Relaxed surfaces of MnC2N2S2 (C2/m)

Miller indices refer to the conventional cell with roughly a = 10.7 Å, b = 3.9 Å, c = 6.2 Å, beta = 104.4°. A slab's termination, or an adsorbate's site, needn't be the most stable one. Unless it was free, the lattice is the bulk crystal's, which may come from another functional.

A (001) slab (8 C, 4 Mn, 8 N and 8 S atoms), relaxed in r2SCAN+rVV10:
28
Lattice="3.8456 0 0 0 10.6527 0 0 0 23.604" pbc="T T F"
S 0 4.482 7.127
S 1.923 9.808 7.127
C 0 2.895 7.503
C 1.923 8.221 7.503
N 0 1.757 7.779
N 1.923 7.084 7.779
Mn 0 0.006 8.816
Mn 1.923 5.333 8.816
N 1.923 3.579 9.844
N 0 8.906 9.844
C 1.923 2.443 10.125
C 0 7.77 10.125
S 1.923 0.857 10.506
S 0 6.183 10.506
S 0 3.073 13.098
S 1.923 8.399 13.098
C 0 1.486 13.479
C 1.923 6.812 13.479
N 0 0.35 13.76
N 1.923 5.676 13.76
Mn 1.923 3.923 14.788
Mn 0 9.249 14.788
N 1.923 2.172 15.825
N 0 7.498 15.825
C 1.923 1.035 16.101
C 0 6.361 16.101
S 0 4.774 16.477
S 1.923 10.1 16.477

A (112) slab (20 C, 10 Mn, 20 N and 20 S atoms), relaxed in r2SCAN+rVV10:
70
Lattice="9.8226 0 0 -1.4962 11.2263 0 0 0 24.0181" pbc="T T F"
N 1.401 2.956 7.138
N 0.653 8.569 7.137
S 0.638 0.259 7.179
C 1.076 1.829 7.156
S -0.11 5.872 7.179
C 0.328 7.443 7.155
N 3.906 0.807 7.774
C 4.215 1.938 7.841
Mn 2.346 4.601 7.828
N 3.158 6.42 7.776
C 3.467 7.552 7.843
Mn 1.598 10.214 7.828
S 4.649 3.499 7.922
S 3.901 9.112 7.924
C 7.868 2.713 9.343
N 8.214 3.831 9.328
C 7.12 8.326 9.343
N 7.465 9.444 9.328
S 7.397 1.15 9.375
S 6.649 6.763 9.375
Mn 9.78 0.033 9.733
Mn 9.032 5.646 9.733
N 0.869 1.784 10.252
C 1.203 2.904 10.259
S 1.651 4.477 10.278
N 0.121 7.397 10.251
C 0.455 8.517 10.258
S 0.903 10.091 10.278
S 4.411 2.055 11.62
C 4.863 3.622 11.581
N 5.189 4.746 11.565
S 3.663 7.668 11.62
C 4.115 9.235 11.581
N 4.441 10.359 11.565
Mn 6.811 0.916 12.009
Mn 6.063 6.529 12.009
C 8.012 3.823 12.437
S 8.464 5.39 12.398
C 7.264 9.436 12.437
S 7.716 11.003 12.399
N 7.686 2.699 12.453
N 6.937 8.312 12.453
S 1.401 2.968 13.74
S 0.653 8.581 13.74
N 2.931 0.048 13.766
C 1.849 4.541 13.76
N 2.183 5.661 13.767
C 1.101 10.154 13.759
Mn 3.843 1.799 14.285
Mn 3.095 7.413 14.285
S 6.226 0.682 14.643
S 5.478 6.295 14.643
N 4.662 3.615 14.69
C 5.007 4.732 14.675
N 3.913 9.228 14.69
C 4.259 10.345 14.675
S 8.226 3.947 16.094
S 7.478 9.56 16.096
N -0.106 1.025 16.244
Mn 0.706 2.844 16.19
C 8.66 5.507 16.175
N -0.854 6.638 16.242
Mn -0.041 8.457 16.19
C 7.911 11.12 16.177
S 3.162 1.573 16.839
S 2.414 7.186 16.839
C 2.724 0.003 16.862
N 1.651 4.489 16.881
C 1.976 5.616 16.863
N 0.904 10.102 16.88

A (111) slab (16 C, 8 Mn, 16 N and 16 S atoms), relaxed in r2SCAN+rVV10:
56
Lattice="7.2193 0 0 0.0128 11.3256 0 0 0 23.8112" pbc="T T F"
S 4.265 2.817 7.075
S 4.272 8.48 7.075
C 3.633 1.329 7.188
C 3.64 6.991 7.188
N 3.177 0.248 7.262
N 0.895 2.708 7.328
N 3.184 5.911 7.262
N 0.902 8.371 7.328
C 0.446 1.638 7.486
C 0.452 7.301 7.486
Mn 2.204 4.215 7.628
Mn 2.21 9.878 7.628
S 7.057 0.14 7.704
S 7.063 5.802 7.704
S 2.272 4.205 10.182
S 2.278 9.868 10.182
Mn 7.166 0.03 10.337
N 6.044 4.005 10.314
Mn 7.172 5.693 10.337
N 6.05 9.668 10.314
C 1.646 2.706 10.366
C 1.652 8.368 10.366
N 1.188 1.639 10.506
C 5.59 2.939 10.476
N 1.195 7.301 10.506
C 5.597 8.602 10.476
S 4.966 1.452 10.72
S 4.973 7.115 10.72
S 0.211 5.519 13.091
S 0.217 11.181 13.091
C 6.806 4.032 13.336
N 3.989 5.332 13.305
C 6.813 9.695 13.335
N 3.995 10.995 13.305
C 3.532 4.265 13.445
C 3.538 9.928 13.445
Mn 5.224 1.278 13.474
N 6.352 2.965 13.497
Mn 5.231 6.941 13.474
N 6.359 8.628 13.497
S 2.905 2.766 13.63
S 2.912 8.429 13.629
S 5.333 1.168 16.107
S 5.34 6.831 16.107
Mn 2.974 2.756 16.183
Mn 2.98 8.418 16.183
C 4.731 5.333 16.325
C 4.738 10.996 16.325
N 1.993 1.06 16.549
N 4.282 4.262 16.483
N 2 6.722 16.549
N 4.288 9.925 16.483
C 1.544 5.642 16.623
C 1.55 11.305 16.623
S 0.912 4.154 16.736
S 0.918 9.816 16.736

A (11-2) slab (20 C, 10 Mn, 20 N and 20 S atoms), relaxed in r2SCAN+rVV10:
70
Lattice="9.8226 0 0 4.5262 10.3818 0 0 0 28.38" pbc="T T F"
S 9.887 6.377 7.249
S 7.654 1.171 7.259
C 8.184 2.563 7.893
C 10.415 7.769 7.886
N 8.576 3.573 8.348
N 10.806 8.778 8.344
Mn 6.691 0.071 9.337
Mn 8.959 5.258 9.334
S 4.352 1.109 9.481
S 6.619 6.295 9.482
C 4.831 2.535 10.123
C 7.096 7.722 10.123
N 7.657 1.279 10.63
N 5.164 3.553 10.593
N 9.931 6.465 10.623
N 7.429 8.74 10.593
C 7.988 2.311 11.077
C 10.257 7.498 11.072
S 8.451 3.749 11.69
S 10.714 8.937 11.687
Mn 6.078 4.92 11.807
Mn 8.341 10.11 11.806
S 1.399 0.987 11.918
S 3.663 6.178 11.918
C 1.855 2.417 12.556
C 4.118 7.608 12.555
N 4.667 1.192 12.929
N 6.929 6.384 12.932
N 2.183 3.442 13.017
N 4.446 8.633 13.016
C 4.997 2.209 13.403
C 7.261 7.402 13.404
S 5.454 3.634 14.057
S 7.718 8.827 14.056
Mn 3.052 4.856 14.19
Mn 5.315 10.047 14.19
S 8.209 0.885 14.324
S 10.473 6.078 14.323
C 8.666 2.31 14.976
C 10.93 7.502 14.977
N 1.659 1.078 15.364
N 8.998 3.327 15.448
N 3.921 6.27 15.363
N 11.26 8.519 15.451
C 1.986 2.103 15.825
C 4.25 7.295 15.824
S 2.441 3.533 16.462
S 4.705 8.724 16.462
Mn 9.849 4.792 16.573
Mn 12.112 9.984 16.574
S 5.213 0.774 16.693
S 7.477 5.962 16.69
C 5.67 2.214 17.308
C 7.94 7.401 17.303
N 8.498 0.972 17.787
N 5.996 3.246 17.757
N 10.763 6.159 17.787
N 8.27 8.433 17.75
C 8.831 1.99 18.257
C 11.097 7.176 18.257
S 9.308 3.417 18.898
S 11.575 8.602 18.899
Mn 6.968 4.454 19.046
Mn 9.236 9.641 19.043
N 5.121 0.933 20.036
N 7.351 6.138 20.032
C 5.512 1.943 20.494
C 7.743 7.149 20.487
S 6.04 3.335 21.131
S 8.273 8.541 21.121

A (110) slab (12 C, 6 Mn, 12 N and 12 S atoms), relaxed in r2SCAN+rVV10:
42
Lattice="6.1097 0 0 2.4357 11.0606 0 0 0 24.2528" pbc="T T F"
S 4.751 0.56 7.115
S 5.968 6.091 7.115
C 5.558 1.906 7.516
C 6.775 7.437 7.516
N 6.144 2.885 7.798
N 7.361 8.415 7.799
Mn 1.045 4.397 8.603
Mn 2.264 9.927 8.603
N 1.398 0.062 9.016
N 2.616 5.592 9.015
C 1.921 1.046 9.38
C 3.139 6.576 9.379
S 2.636 2.421 9.887
S 3.854 7.951 9.887
S 5.826 4.675 10.779
S 7.044 10.205 10.779
C 5.371 0.508 11.266
C 6.588 6.038 11.265
N 5.92 1.475 11.623
N 7.138 7.005 11.623
Mn 1.218 2.856 12.126
Mn 2.436 8.386 12.126
N 2.626 4.237 12.629
N 3.843 9.768 12.629
C 3.175 5.205 12.987
C 4.393 10.735 12.987
S 2.719 1.037 13.474
S 3.937 6.568 13.473
S 5.909 3.291 14.366
S 7.128 8.822 14.366
C 6.624 4.666 14.873
C 7.842 10.197 14.874
N 5.93 0.12 15.237
N 7.147 5.65 15.237
Mn 2.608 6.846 15.65
Mn 1.391 1.315 15.65
N 2.402 2.827 16.455
N 3.62 8.358 16.454
C 2.988 3.806 16.737
C 4.206 9.336 16.736
S 3.794 5.152 17.138
S 5.013 10.682 17.138

A (11-1) slab (16 C, 8 Mn, 16 N and 16 S atoms), relaxed in r2SCAN+rVV10:
56
Lattice="7.2193 0 0 -3.1094 10.5536 0 0 0 28.139" pbc="T T F"
S 5.172 1.065 7.167
S 0.007 6.342 7.167
C 5.883 2.383 7.786
C 0.719 7.659 7.786
N -0.815 3.339 8.227
N 1.24 8.615 8.227
Mn -0.124 4.896 9.25
Mn 1.932 10.173 9.25
S 2.876 0.471 10.314
N 6.375 0.698 10.307
S 4.931 5.748 10.314
N 1.21 5.975 10.307
C -0.403 1.679 10.773
C 1.652 6.956 10.773
C 3.526 1.83 10.95
C -1.638 7.106 10.951
N 3.989 2.797 11.418
S 0.213 3.047 11.41
N -1.176 8.074 11.419
S 2.268 8.324 11.41
Mn 5.221 4.037 12.466
Mn 0.056 9.314 12.466
N 4.302 0.126 13.443
N -0.862 5.403 13.443
S 2.937 5.09 13.543
S -2.227 10.367 13.543
C 4.752 1.093 13.925
C -0.412 6.369 13.925
C 1.498 1.166 14.214
C 3.553 6.443 14.214
S 5.368 2.446 14.596
S 0.204 7.722 14.596
N 1.949 2.132 14.696
N 4.004 7.409 14.696
Mn 3.085 3.499 15.673
Mn -2.079 8.776 15.673
S 0.873 4.488 16.729
N 4.317 4.739 16.721
S 2.928 9.765 16.729
N -0.847 10.016 16.72
C 2.725 0.429 17.189
C 4.779 5.706 17.189
C 6.654 0.58 17.366
C 1.49 5.857 17.366
N -0.124 1.561 17.832
S 3.375 1.788 17.825
N 1.931 6.838 17.832
S -1.789 7.064 17.825
Mn 1.21 2.639 18.889
Mn 3.265 7.916 18.889
N 1.902 4.197 19.912
N 3.956 9.474 19.912
C 2.422 5.153 20.353
C -2.742 10.43 20.353
S 1.079 1.193 20.972
S 3.134 6.47 20.972
